Relaxed surfaces of SnTiO2F4 (P-1)

Miller indices refer to the conventional cell with roughly a = 5.5 Å, b = 5.5 Å, c = 6.5 Å, alpha = 77.1°, beta = 102.7°, gamma = 92.3°. A slab's termination, or an adsorbate's site, needn't be the most stable one. Unless it was free, the lattice is the bulk crystal's, which may come from another functional.

A (001) slab (16 F, 8 O, 4 Sn and 4 Ti atoms), relaxed in r2SCAN+rVV10:
32
Lattice="5.5074 0 0 -0.2771 5.5261 0 0 0 27.392" pbc="T T F"
F 3.459 0.706 7.376
F 0.507 3.445 7.497
Ti 0.568 3.492 9.233
Sn 3.435 0.703 9.259
F 1.946 2.119 9.275
F 4.647 4.812 9.303
O 4.788 2.133 9.736
O 1.805 4.796 9.693
O 3.374 0.673 11.334
O 0.595 3.491 11.391
F 0.689 0.632 11.729
F 3.289 3.537 11.718
Sn 4.735 2.08 11.826
Ti 1.81 4.803 11.818
F 1.874 4.878 13.577
F 2.011 2.109 13.663
F 4.748 2.058 13.729
F 4.609 4.815 13.815
Sn 2.024 2.087 15.566
Ti 4.672 4.89 15.574
F 3.471 0.63 15.674
F 0.563 3.535 15.663
O 0.657 0.676 16.001
O 3.386 3.494 16.058
O 1.972 2.034 17.656
O 4.677 4.897 17.699
F 4.814 2.048 18.117
Sn 3.325 3.464 18.133
F 1.836 4.881 18.089
Ti 0.684 0.675 18.159
F 0.746 0.722 19.895
F 3.301 3.461 20.016

A (001) slab (24 F, 12 O, 6 Sn and 6 Ti atoms), relaxed in r2SCAN+rVV10 with the first 20 atoms held:
48
Lattice="5.5074 0 0 -0.2771 5.5261 0 0 0 33.7005" pbc="T T F"
F 1.87 4.869 13.583
F 2.01 2.099 13.658
F 4.75 2.068 13.734
F 4.612 4.824 13.809
Sn 2.023 2.088 15.563
Ti 4.666 4.882 15.568
F 3.477 0.637 15.664
F 0.557 3.533 15.652
O 0.658 0.672 16.009
O 3.381 3.503 16.05
O 1.96 2.053 17.65
O 4.683 4.884 17.692
F 4.784 2.023 18.048
F 1.864 4.919 18.037
Ti 0.676 0.674 18.133
Sn 3.319 3.468 18.137
F 0.729 0.732 19.891
F 0.591 3.488 19.967
F 3.332 3.457 20.042
F 3.471 0.687 20.118
F 3.457 0.702 7.38
F 0.506 3.441 7.501
Ti 0.568 3.488 9.237
Sn 3.435 0.699 9.264
F 1.95 2.119 9.279
F 4.643 4.803 9.307
O 4.789 2.128 9.74
O 1.805 4.794 9.698
O 3.376 0.668 11.339
O 0.595 3.489 11.394
F 0.692 0.632 11.729
F 3.288 3.531 11.726
Sn 4.737 2.076 11.83
Ti 1.811 4.8 11.822
Ti 3.531 0.756 21.878
Sn 0.604 3.48 21.87
F 2.053 2.025 21.975
F 4.649 4.924 21.971
O 4.746 2.067 22.306
O 1.965 4.888 22.362
O 3.536 0.762 24.003
O 0.552 3.428 23.96
F 0.698 0.753 24.393
F 3.392 3.437 24.421
Sn 1.906 4.857 24.437
Ti 4.774 2.068 24.463
F 4.835 2.115 26.199
F 1.885 4.854 26.32
